Relaxed structures from a DFT study of SiMe3(NMe2) adsorbed on bare α-quartz SiO2(0001), closed by siloxane bridges

They can include metastable forms and reference structures, such as a clean host or a free molecule. Learned potentials proposed many of the starting structures, and made any amorphous part.

A slab (C5H29NO77Si36), relaxed in r2SCAN+rVV10 with the first 56 atoms held:
148
Lattice="12.8783 0 0 -6.4392 11.153 0 0 0 29" pbc="T T F"
O 4.898 0.035 5
H 0.004 0.703 5.009
O 0.299 1.628 5
H 8.283 2.296 5.009
O 8.578 3.221 5
H 3.683 3.89 5.009
O 3.978 4.815 5
H -0.916 5.483 5.009
O -0.621 6.408 5
H 7.363 7.076 5.009
O 7.658 8.001 5
H 2.764 8.669 5.009
O 3.058 9.595 5
H -1.836 10.263 5.009
H 6.634 0.006 5.192
H 2.035 1.599 5.192
H 10.314 3.192 5.192
H 5.714 4.786 5.192
H 1.115 6.379 5.192
H -3.485 7.972 5.192
H 4.794 9.565 5.192
O 7.541 0.274 5.441
O 2.942 1.867 5.441
O -1.658 3.46 5.441
O 6.621 5.053 5.441
O 2.022 6.647 5.441
O -2.578 8.24 5.441
O 5.701 9.833 5.441
Si 4.106 0.968 6.098
Si -0.493 2.562 6.098
Si 7.786 4.155 6.098
Si 3.187 5.748 6.098
Si -1.413 7.341 6.098
Si 6.866 8.935 6.098
Si 2.267 10.528 6.098
O 9.677 0.513 6.697
O 5.077 2.107 6.697
O 0.478 3.7 6.697
O 8.757 5.293 6.697
O 4.157 6.887 6.697
O -0.442 8.48 6.697
O -5.042 10.073 6.697
O -0.869 1.538 7.291
O 7.41 3.131 7.291
O 2.81 4.724 7.291
O -1.789 6.317 7.291
O 6.49 7.911 7.291
O 1.891 9.504 7.291
O -2.709 11.097 7.291
Si 10.744 0.739 7.89
Si 6.144 2.333 7.89
Si 1.545 3.926 7.89
Si -3.054 5.519 7.89
Si 5.224 7.113 7.89
Si 0.625 8.706 7.89
Si -3.974 10.299 7.89
O 6.544 0.881 8.457
O 1.945 2.474 8.459
O 10.222 4.068 8.461
O 5.62 5.658 8.45
O 1.028 7.255 8.459
O -3.566 8.848 8.455
O 4.706 10.44 8.458
O 10.155 1.576 9.134
O 5.547 3.166 9.132
O 0.955 4.762 9.134
O -3.644 6.357 9.133
O 4.639 7.947 9.137
O 0.028 9.54 9.131
O -4.564 11.133 9.134
Si 1.865 1.48 9.719
Si 10.143 3.075 9.724
Si 5.538 4.667 9.712
Si 0.945 6.262 9.72
Si -3.652 7.857 9.716
Si 4.625 9.449 9.72
Si 0.02 11.039 9.716
O 7.706 0.232 10.684
O 0.554 1.583 10.67
O 3.109 1.833 10.689
O 8.84 3.184 10.682
O -1.483 3.429 10.686
O 4.229 4.776 10.666
O 6.787 5.02 10.675
O -0.366 6.37 10.671
O 2.189 6.614 10.691
O 7.912 7.975 10.661
O -2.41 8.207 10.691
O 3.313 9.551 10.67
O 5.866 9.808 10.693
O -1.289 11.147 10.67
Si 7.84 0.316 12.298
Si 0.513 1.433 12.294
Si 3.238 1.912 12.304
Si 8.799 3.022 12.313
Si -1.359 3.509 12.301
Si 4.194 4.622 12.291
Si 6.92 5.095 12.288
Si -0.407 6.215 12.295
Si 2.317 6.69 12.306
Si 7.87 7.81 12.285
Si -2.283 8.285 12.306
Si 3.27 9.397 12.294
Si 5.993 9.878 12.308
Si -1.325 10.995 12.294
O 8.887 1.462 12.683
O 4.271 3.07 12.701
O -0.326 4.663 12.707
O 7.953 6.254 12.678
O 3.35 7.846 12.71
O -1.253 9.444 12.71
O -5.855 11.035 12.715
O 7.442 3.681 12.844
O 3.77 0.5 12.86
O 6.387 0.602 12.931
O -0.833 2.091 12.853
O 1.784 2.191 12.935
O 10.069 3.796 12.934
O 2.849 5.276 12.859
O 5.469 5.38 12.926
O -1.753 6.871 12.86
O 0.865 6.972 12.938
O 6.523 8.46 12.853
O -3.739 8.564 12.934
O 1.92 10.049 12.852
O 4.539 10.155 12.941
H 6.019 2.916 14.811
H 8.706 5.252 14.922
H 9.138 0.383 15.17
H 10.863 1.992 15.243
H 7.477 0.806 15.613
N 8.868 2.376 15.763
H 10.554 3.631 15.826
C 8.527 0.967 15.867
C 6.044 3.135 15.879
C 8.329 5.241 15.946
C 10.293 2.581 15.97
H 7.502 5.953 16.01
H 5.379 3.983 16.066
H 5.626 2.277 16.411
Si 7.772 3.533 16.47
H 9.126 5.616 16.593
H 8.704 0.553 16.873
H 10.629 2.277 16.975
C 7.787 3.455 18.345
H 7.481 2.47 18.707
H 8.781 3.664 18.747
H 7.099 4.188 18.776

A slab (C5H29NO77Si36), relaxed in r2SCAN+rVV10 with the first 56 atoms held:
148
Lattice="12.8783 0 0 -6.4392 11.153 0 0 0 29" pbc="T T F"
O 4.898 0.035 5
H 0.004 0.703 5.009
O 0.299 1.628 5
H 8.283 2.296 5.009
O 8.578 3.221 5
H 3.683 3.89 5.009
O 3.978 4.815 5
H -0.916 5.483 5.009
O -0.621 6.408 5
H 7.363 7.076 5.009
O 7.658 8.001 5
H 2.764 8.669 5.009
O 3.058 9.595 5
H -1.836 10.263 5.009
H 6.634 0.006 5.192
H 2.035 1.599 5.192
H 10.314 3.192 5.192
H 5.714 4.786 5.192
H 1.115 6.379 5.192
H -3.485 7.972 5.192
H 4.794 9.565 5.192
O 7.541 0.274 5.441
O 2.942 1.867 5.441
O -1.658 3.46 5.441
O 6.621 5.053 5.441
O 2.022 6.647 5.441
O -2.578 8.24 5.441
O 5.701 9.833 5.441
Si 4.106 0.968 6.098
Si -0.493 2.562 6.098
Si 7.786 4.155 6.098
Si 3.187 5.748 6.098
Si -1.413 7.341 6.098
Si 6.866 8.935 6.098
Si 2.267 10.528 6.098
O 9.677 0.513 6.697
O 5.077 2.107 6.697
O 0.478 3.7 6.697
O 8.757 5.293 6.697
O 4.157 6.887 6.697
O -0.442 8.48 6.697
O -5.042 10.073 6.697
O -0.869 1.538 7.291
O 7.41 3.131 7.291
O 2.81 4.724 7.291
O -1.789 6.317 7.291
O 6.49 7.911 7.291
O 1.891 9.504 7.291
O -2.709 11.097 7.291
Si 10.744 0.739 7.89
Si 6.144 2.333 7.89
Si 1.545 3.926 7.89
Si -3.054 5.519 7.89
Si 5.224 7.113 7.89
Si 0.625 8.706 7.89
Si -3.974 10.299 7.89
O 6.551 0.883 8.458
O 1.941 2.473 8.457
O 10.234 4.068 8.452
O 5.623 5.661 8.458
O 1.026 7.254 8.459
O -3.579 8.845 8.456
O 4.706 10.44 8.457
O 10.153 1.575 9.133
O 5.553 3.169 9.134
O 0.956 4.761 9.134
O -3.652 6.35 9.132
O 4.634 7.947 9.134
O 0.033 9.542 9.132
O -4.564 11.134 9.135
Si 1.859 1.481 9.719
Si 10.144 3.077 9.713
Si 5.541 4.668 9.72
Si 0.944 6.261 9.72
Si -3.664 7.85 9.716
Si 4.621 9.447 9.718
Si 0.024 11.042 9.719
O 5.138 0.002 10.652
O 7.698 0.232 10.701
O 0.547 1.583 10.671
O 3.1 1.841 10.691
O 8.829 3.197 10.656
O -1.49 3.427 10.687
O 4.23 4.773 10.672
O 6.783 5.026 10.691
O -0.368 6.367 10.671
O 2.187 6.614 10.692
O 7.904 7.956 10.668
O -2.418 8.198 10.684
O 3.309 9.55 10.666
O 5.866 9.802 10.688
Si 7.831 0.317 12.322
Si 0.504 1.433 12.296
Si 3.227 1.91 12.305
Si 8.789 3.026 12.279
Si -1.368 3.507 12.301
Si 4.187 4.617 12.297
Si 6.912 5.095 12.306
Si -0.41 6.215 12.296
Si 2.314 6.69 12.307
Si 7.866 7.805 12.294
Si -2.287 8.283 12.297
Si 3.262 9.398 12.291
Si 5.99 9.877 12.302
Si -1.338 10.997 12.276
O 8.88 1.473 12.672
O 4.261 3.065 12.709
O -0.336 4.662 12.709
O 7.941 6.254 12.712
O 3.347 7.847 12.709
O -1.253 9.443 12.68
O -5.861 11.035 12.712
O 3.755 0.491 12.85
O 7.442 3.676 12.85
O 6.366 0.607 12.92
O -0.842 2.091 12.858
O 1.775 2.189 12.939
O 10.055 3.79 12.926
O 2.842 5.274 12.859
O 5.459 5.37 12.941
O -1.756 6.872 12.858
O 0.861 6.971 12.939
O 6.52 8.462 12.856
O -3.74 8.565 12.93
O 1.912 10.043 12.853
O 4.534 10.158 12.929
H 5.944 2.3 14.753
H -0.257 9.887 15.008
H 10.013 1.738 15.12
H 3.543 10.524 15.3
H 8.595 2.698 15.556
N 8.352 0.617 15.739
C 9.176 1.812 15.822
C 5.879 2.201 15.837
H 2.098 9.679 15.867
C -0.57 10.252 15.988
H -1.651 10.412 15.955
C 2.703 10.577 16.001
H 4.821 2.149 16.107
H 6.279 3.113 16.287
Si 6.761 0.677 16.459
H -0.383 9.456 16.712
H 9.602 1.974 16.825
H 3.127 10.558 17.019
C 6.854 0.771 18.331
H 7.374 1.673 18.663
H 5.854 0.788 18.774
H 0.941 11.062 18.75

A slab (C5H29NO77Si36), relaxed in r2SCAN+rVV10 with the first 56 atoms held:
148
Lattice="12.8783 0 0 -6.4392 11.153 0 0 0 29" pbc="T T F"
O 4.898 0.035 5
H 0.004 0.703 5.009
O 0.299 1.628 5
H 8.283 2.296 5.009
O 8.578 3.221 5
H 3.683 3.89 5.009
O 3.978 4.815 5
H -0.916 5.483 5.009
O -0.621 6.408 5
H 7.363 7.076 5.009
O 7.658 8.001 5
H 2.764 8.669 5.009
O 3.058 9.595 5
H -1.836 10.263 5.009
H 6.634 0.006 5.192
H 2.035 1.599 5.192
H 10.314 3.192 5.192
H 5.714 4.786 5.192
H 1.115 6.379 5.192
H -3.485 7.972 5.192
H 4.794 9.565 5.192
O 7.541 0.274 5.441
O 2.942 1.867 5.441
O -1.658 3.46 5.441
O 6.621 5.053 5.441
O 2.022 6.647 5.441
O -2.578 8.24 5.441
O 5.701 9.833 5.441
Si 4.106 0.968 6.098
Si -0.493 2.562 6.098
Si 7.786 4.155 6.098
Si 3.187 5.748 6.098
Si -1.413 7.341 6.098
Si 6.866 8.935 6.098
Si 2.267 10.528 6.098
O 9.677 0.513 6.697
O 5.077 2.107 6.697
O 0.478 3.7 6.697
O 8.757 5.293 6.697
O 4.157 6.887 6.697
O -0.442 8.48 6.697
O -5.042 10.073 6.697
O -0.869 1.538 7.291
O 7.41 3.131 7.291
O 2.81 4.724 7.291
O -1.789 6.317 7.291
O 6.49 7.911 7.291
O 1.891 9.504 7.291
O -2.709 11.097 7.291
Si 10.744 0.739 7.89
Si 6.144 2.333 7.89
Si 1.545 3.926 7.89
Si -3.054 5.519 7.89
Si 5.224 7.113 7.89
Si 0.625 8.706 7.89
Si -3.974 10.299 7.89
O 1.949 2.472 8.449
O 6.541 0.88 8.458
O 10.228 4.069 8.46
O 5.619 5.658 8.454
O 1.024 7.253 8.456
O -3.574 8.846 8.456
O 4.7 10.437 8.455
O 10.164 1.577 9.137
O 5.551 3.167 9.133
O 0.957 4.759 9.136
O -3.647 6.355 9.133
O 4.633 7.946 9.135
O 0.031 9.539 9.133
O -4.564 11.132 9.134
Si 1.862 1.482 9.711
Si 10.144 3.078 9.725
Si 5.534 4.667 9.716
Si 0.941 6.26 9.717
Si -3.659 7.855 9.717
Si 4.617 9.447 9.718
Si 0.016 11.039 9.718
O 0.543 1.589 10.65
O 7.698 0.237 10.69
O 3.103 1.837 10.684
O 8.814 3.173 10.654
O -1.508 3.442 10.711
O 4.221 4.77 10.666
O 6.776 5.029 10.686
O -0.373 6.363 10.665
O 2.183 6.619 10.688
O 7.907 7.963 10.667
O -2.417 8.211 10.689
O 3.306 9.552 10.67
O 5.861 9.803 10.687
O -1.297 11.144 10.667
Si 7.824 0.317 12.304
Si 0.495 1.435 12.273
Si 3.221 1.914 12.299
Si 8.769 3.026 12.278
Si -1.384 3.506 12.335
Si 4.177 4.621 12.291
Si 6.9 5.099 12.301
Si -0.417 6.207 12.289
Si 2.306 6.695 12.303
Si 7.862 7.806 12.291
Si -2.292 8.284 12.304
Si 3.264 9.402 12.295
Si 5.989 9.88 12.301
Si -1.341 10.994 12.292
O 8.852 1.477 12.703
O 4.251 3.07 12.71
O -0.34 4.66 12.715
O 7.934 6.253 12.702
O 3.338 7.85 12.711
O -1.265 9.443 12.711
O -5.856 11.038 12.697
O -0.86 2.069 12.83
O 7.42 3.676 12.844
O 3.751 0.498 12.852
O 6.37 0.597 12.934
O 1.763 2.197 12.918
O 10.027 3.795 12.924
O 2.831 5.277 12.855
O 5.447 5.38 12.933
O -1.763 6.866 12.851
O 0.85 6.973 12.929
O 6.517 8.464 12.854
O -3.745 8.559 12.937
O 1.918 10.057 12.859
O 4.536 10.159 12.935
H -3.201 5.689 14.702
H 10.729 1.391 14.991
H 0.161 1.849 15.277
H -0.01 5.948 15.296
H 9.519 2.53 15.588
N -1.373 3.216 15.693
H 0.718 3.466 15.71
C 9.524 5.412 15.745
C 10.525 2.141 15.763
H 8.681 4.717 15.787
C -0.031 2.704 15.932
C -0.379 5.901 16.322
H 9.228 6.31 16.295
Si -1.803 4.705 16.505
H -0.697 6.908 16.604
H 10.525 1.627 16.737
H 0.122 2.353 16.967
H 0.463 5.633 16.964
C -2.117 4.404 18.33
H 9.908 3.739 18.484
H -1.251 3.951 18.818
H -2.335 5.34 18.851

A slab (C5H29NO77Si36), relaxed in r2SCAN+rVV10 with the first 56 atoms held:
148
Lattice="12.8783 0 0 -6.4392 11.153 0 0 0 29" pbc="T T F"
O 4.898 0.035 5
H 0.004 0.703 5.009
O 0.299 1.628 5
H 8.283 2.296 5.009
O 8.578 3.221 5
H 3.683 3.89 5.009
O 3.978 4.815 5
H -0.916 5.483 5.009
O -0.621 6.408 5
H 7.363 7.076 5.009
O 7.658 8.001 5
H 2.764 8.669 5.009
O 3.058 9.595 5
H -1.836 10.263 5.009
H 6.634 0.006 5.192
H 2.035 1.599 5.192
H 10.314 3.192 5.192
H 5.714 4.786 5.192
H 1.115 6.379 5.192
H -3.485 7.972 5.192
H 4.794 9.565 5.192
O 7.541 0.274 5.441
O 2.942 1.867 5.441
O -1.658 3.46 5.441
O 6.621 5.053 5.441
O 2.022 6.647 5.441
O -2.578 8.24 5.441
O 5.701 9.833 5.441
Si 4.106 0.968 6.098
Si -0.493 2.562 6.098
Si 7.786 4.155 6.098
Si 3.187 5.748 6.098
Si -1.413 7.341 6.098
Si 6.866 8.935 6.098
Si 2.267 10.528 6.098
O 9.677 0.513 6.697
O 5.077 2.107 6.697
O 0.478 3.7 6.697
O 8.757 5.293 6.697
O 4.157 6.887 6.697
O -0.442 8.48 6.697
O -5.042 10.073 6.697
O -0.869 1.538 7.291
O 7.41 3.131 7.291
O 2.81 4.724 7.291
O -1.789 6.317 7.291
O 6.49 7.911 7.291
O 1.891 9.504 7.291
O -2.709 11.097 7.291
Si 10.744 0.739 7.89
Si 6.144 2.333 7.89
Si 1.545 3.926 7.89
Si -3.054 5.519 7.89
Si 5.224 7.113 7.89
Si 0.625 8.706 7.89
Si -3.974 10.299 7.89
O 6.54 0.88 8.457
O 1.945 2.473 8.454
O 10.222 4.066 8.457
O 5.621 5.659 8.456
O 1.022 7.253 8.458
O -3.57 8.845 8.451
O 4.708 10.442 8.46
O 10.152 1.575 9.133
O 5.552 3.167 9.134
O 0.951 4.759 9.133
O -3.644 6.353 9.134
O 4.642 7.95 9.137
O 0.034 9.541 9.134
O -4.563 11.132 9.135
Si 1.862 1.48 9.715
Si 10.139 3.074 9.719
Si 5.538 4.668 9.718
Si 0.936 6.259 9.718
Si -3.658 7.855 9.713
Si 4.624 9.451 9.724
Si 0.017 11.041 9.718
O 7.697 0.249 10.69
O 0.547 1.586 10.661
O 3.105 1.838 10.685
O 8.828 3.179 10.671
O -1.497 3.433 10.689
O 4.227 4.775 10.669
O 6.782 5.021 10.688
O -0.376 6.365 10.668
O 2.179 6.61 10.689
O 7.903 7.961 10.654
O -2.417 8.211 10.687
O 3.295 9.549 10.655
O 5.853 9.813 10.709
O -1.296 11.143 10.668
Si 7.821 0.319 12.305
Si 0.504 1.43 12.285
Si 3.228 1.916 12.3
Si 8.783 3.025 12.295
Si -1.371 3.506 12.304
Si 4.185 4.623 12.294
Si 6.91 5.099 12.303
Si -0.42 6.215 12.293
Si 2.306 6.691 12.303
Si 7.855 7.808 12.278
Si -2.298 8.287 12.302
Si 3.252 9.401 12.28
Si 5.977 9.88 12.332
Si -1.342 10.994 12.294
O 8.855 1.473 12.709
O 4.26 3.071 12.708
O -0.343 4.664 12.712
O 7.942 6.258 12.7
O 3.335 7.851 12.701
O -1.269 9.443 12.713
O -5.857 11.035 12.71
O -0.841 2.088 12.848
O 6.499 8.444 12.833
O 1.904 10.05 12.848
O 3.751 0.499 12.855
O 6.368 0.6 12.936
O 1.772 2.198 12.923
O 7.438 3.684 12.857
O 10.055 3.779 12.939
O 2.84 5.279 12.859
O 5.457 5.38 12.936
O -1.767 6.872 12.855
O 0.852 6.971 12.934
O -3.756 8.569 12.924
O 4.511 10.17 12.924
H 10.701 0.902 14.711
H 5.052 7.838 15.015
H 1.139 0.972 15.22
H 7.395 8.091 15.3
H 3.943 9.093 15.575
N 5.983 9.583 15.726
C 10.613 0.76 15.787
C 4.901 8.61 15.777
H -4.793 9.636 15.802
H 9.71 0.174 15.978
C 7.264 8.941 15.979
C 0.768 1.036 16.244
H 10.461 1.741 16.246
H 0.531 2.084 16.446
Si 5.699 11.119 16.513
H 4.828 8.104 16.753
H 1.588 0.754 16.909
H 7.355 8.547 17.005
C 5.436 10.9 18.358
H 4.55 10.297 18.568
H 6.291 10.409 18.83
H 11.739 0.712 18.852
